Relaxed surfaces of CsTlZnSiTe4 (Fdd2)

Miller indices refer to the conventional cell with roughly a = 6.6 Å, b = 14.5 Å, c = 25.5 Å. A slab's termination, or an adsorbate's site, needn't be the most stable one. Unless it was free, the lattice is the bulk crystal's, which may come from another functional.

A (001) slab (2 Cs, 2 Si, 8 Te, 2 Tl and 2 Zn atoms), relaxed in r2SCAN with the first 8 atoms held:
16
Lattice="6.6246 0 0 3.3123 7.1367 0 0 0 26.1805" pbc="T T F"
Si 1.656 3.568 10.07
Zn 4.968 3.568 10.092
Tl 3.312 0 11.153
Te 6.753 2.144 11.48
Te 3.184 4.993 11.48
Cs 1.656 3.568 14.701
Te 4.859 1.348 15.098
Te 5.078 5.789 15.098
Cs 0 0 8.248
Te 3.207 2.225 8.57
Te 6.73 4.912 8.57
Zn 0 0 16.645
Si 3.312 0 16.603
Tl 4.968 3.568 17.601
Te 1.786 1.409 17.999
Te 8.151 5.728 17.999

A (010) slab (4 Cs, 4 Si, 16 Te, 4 Tl and 4 Zn atoms), relaxed in r2SCAN with the first 12 atoms held:
32
Lattice="6.6246 0 0 3.3123 13.0216 0 0 0 29.9343" pbc="T T F"
Tl 6.625 5.361 13.183
Cs 3.312 8.324 13.183
Zn 6.625 12.933 13.183
Si 3.312 12.955 13.183
Te 1.547 1.417 14.531
Te 8.409 11.546 14.608
Te 3.44 5.035 15.327
Te 6.515 7.927 15.404
Cs 4.968 1.814 16.751
Zn 1.656 6.423 16.751
Si 4.968 6.445 16.751
Tl 4.968 11.872 16.751
Te 6.654 5.278 8.217
Te 3.101 8.225 8.434
Zn 4.878 6.626 9.575
Si 8.204 6.615 9.639
Cs 1.618 1.988 9.775
Tl 8.414 10.682 10.156
Te 3.126 5.175 11.029
Te 6.673 8.008 11.131
Te 4.831 11.556 11.718
Te 5.064 1.431 11.872
Te 3.408 7.942 18.062
Te 6.488 5.045 18.216
Te 1.704 1.497 18.804
Te 8.094 11.686 18.905
Tl 3.446 4.171 19.778
Cs 6.586 8.499 20.16
Si 3.235 0.104 20.295
Zn 6.534 0.116 20.359
Te 4.757 1.714 21.5
Te 4.998 11.788 21.717

A (001) slab (4 Cs, 4 Si, 16 Te, 4 Tl and 4 Zn atoms), relaxed in r2SCAN with the first 10 atoms held:
32
Lattice="7.868 0 0 2.2901 12.018 0 0 0 29.4016" pbc="T T F"
Cs 3.934 0 14.701
Cs 1.145 6.009 14.701
Te 0.479 2.169 15.098
Te 4.6 3.84 15.098
Te 5.558 8.178 15.098
Te 9.679 9.849 15.098
Zn 0 0 16.603
Si 6.474 3.004 16.581
Zn 5.079 6.009 16.603
Si 3.685 9.013 16.581
Cs 7.868 0.011 8.236
Te 4.406 2.025 8.67
Te 5.783 10.048 8.675
Te 8.292 4.085 8.79
Te 1.888 7.992 8.791
Si 3.946 0.029 10.141
Zn 2.405 2.983 10.18
Si 1.157 6.038 10.207
Zn 7.779 9.091 10.189
Tl 6.146 3.347 11.119
Tl 4.037 8.709 11.131
Te 1.955 0.717 11.534
Te 8.223 11.363 11.541
Te 3.068 5.156 11.609
Te 7.118 6.916 11.616
Tl 2.637 3.159 17.384
Tl 7.67 8.949 17.523
Te 5.728 0.989 17.944
Te 3.082 7.036 18.03
Te 4.29 11.011 18.041
Te 7.092 4.936 18.07
Cs 0.545 1.854 20.24

A (011) slab (4 Cs, 4 Si, 16 Te, 4 Tl and 4 Zn atoms), relaxed in r2SCAN with the first 10 atoms held:
32
Lattice="6.6246 0 0 0 14.8491 0 0 0 27.4727" pbc="T T F"
Te 3.422 5.885 11.268
Te 1.547 13.309 11.268
Te 6.497 3.385 12.725
Te 5.096 10.809 12.725
Cs 0 7.3 13.024
Cs 4.968 14.724 13.024
Tl 3.312 4.701 14.448
Tl 1.656 12.126 14.448
Te 1.766 0.594 15.162
Te 3.203 8.019 15.162
Te 6.523 4.548 8.889
Te 5.07 11.972 8.889
Tl 0.056 1.21 9.218
Tl 4.912 8.635 9.218
Te 3.442 2.008 10.22
Te 1.526 9.432 10.22
Zn 1.641 3.965 10.781
Si 4.968 3.954 10.778
Si 0.001 11.378 10.778
Zn 3.328 11.39 10.781
Te 0.145 5.413 16.407
Te 4.823 12.838 16.407
Si 1.644 7.342 17.045
Si 3.324 14.767 17.045
Zn 4.995 7.324 17.052
Zn 6.598 14.749 17.052
Te 4.849 1.881 17.423
Te 0.119 9.305 17.423
Te 3.213 6.717 18.922
Te 1.755 14.141 18.922
Cs 1.602 3.137 19.036
Cs 3.366 10.561 19.036

A (013) slab (6 Cs, 6 Si, 24 Te, 6 Tl and 6 Zn atoms), relaxed in r2SCAN with the first 30 atoms held:
48
Lattice="6.6246 0 0 0 25.0592 0 0 0 32.2526" pbc="T T F"
Tl 3.312 3.455 12.937
Te 0.11 8.989 13.299
Te 1.547 21.518 13.299
Si 1.656 7.067 13.866
Zn 4.968 7.055 13.885
Si 0 19.596 13.866
Zn 3.312 19.585 13.885
Cs 3.312 11.092 14.114
Cs 4.968 23.622 14.114
Te 0.128 5.117 14.33
Te 1.528 17.646 14.33
Te 1.766 0.253 15.607
Te 6.515 12.783 15.607
Te 3.184 7.551 15.811
Te 5.096 20.081 15.811
Tl 0 9.552 16.646
Tl 1.656 22.082 16.646
Te 4.859 2.557 17.008
Te 3.422 15.086 17.008
Zn 0 0.623 17.593
Si 3.312 0.635 17.574
Zn 1.656 13.153 17.593
Si 4.968 13.164 17.574
Cs 1.656 4.66 17.822
Cs 0 17.19 17.822
Te 3.44 11.214 18.039
Te 4.841 23.744 18.039
Te 5.078 6.351 19.316
Te 1.784 1.119 19.519
Te 6.497 13.649 19.519
Te 6.269 0.912 8.327
Te 3.161 3.072 9.803
Cs 6.521 4.797 10.077
Zn 1.381 1.006 10.256
Si 4.726 1.102 10.26
Te 3.184 24.255 10.737
Te 3.207 6.796 11.918
Te 5.062 19.234 11.972
Te 6.209 1.66 12.255
Tl 3.1 14.256 20.141
Tl 4.937 2.541 20.158
Te 1.555 8.517 21.097
Zn 3.314 6.481 21.244
Si 6.536 6.588 21.345
Cs 4.959 10.339 21.343
Te 1.482 4.673 21.875
Te 5.024 6.993 23.342
Tl 1.723 6.986 24.162

A (013) slab (6 Cs, 6 Si, 24 Te, 6 Tl and 6 Zn atoms), relaxed in r2SCAN with the first 30 atoms held:
48
Lattice="6.6246 0 0 0 25.0592 0 0 0 32.2526" pbc="T T F"
Tl 3.312 3.455 12.937
Te 0.11 8.989 13.299
Te 1.547 21.518 13.299
Si 1.656 7.067 13.866
Zn 4.968 7.055 13.885
Si 0 19.596 13.866
Zn 3.312 19.585 13.885
Cs 3.312 11.092 14.114
Cs 4.968 23.622 14.114
Te 0.128 5.117 14.33
Te 1.528 17.646 14.33
Te 1.766 0.253 15.607
Te 6.515 12.783 15.607
Te 3.184 7.551 15.811
Te 5.096 20.081 15.811
Tl 0 9.552 16.646
Tl 1.656 22.082 16.646
Te 4.859 2.557 17.008
Te 3.422 15.086 17.008
Zn 0 0.623 17.593
Si 3.312 0.635 17.574
Zn 1.656 13.153 17.593
Si 4.968 13.164 17.574
Cs 1.656 4.66 17.822
Cs 0 17.19 17.822
Te 3.44 11.214 18.039
Te 4.841 23.744 18.039
Te 5.078 6.351 19.316
Te 1.784 1.119 19.519
Te 6.497 13.649 19.519
Te 6.267 0.903 8.322
Te 3.161 3.068 9.797
Cs 6.523 4.808 10.102
Zn 1.381 0.998 10.248
Si 4.726 1.1 10.256
Te 3.186 24.25 10.727
Te 3.207 6.793 11.916
Te 5.061 19.234 11.972
Te 6.21 1.649 12.249
Tl 3.106 14.279 20.14
Tl 4.898 2.645 20.16
Te 1.552 8.53 21.098
Zn 3.315 6.495 21.25
Si 6.538 6.591 21.349
Cs 4.95 10.339 21.36
Te 1.489 4.677 21.884
Te 5.024 6.991 23.349
Tl 1.73 7.002 24.164
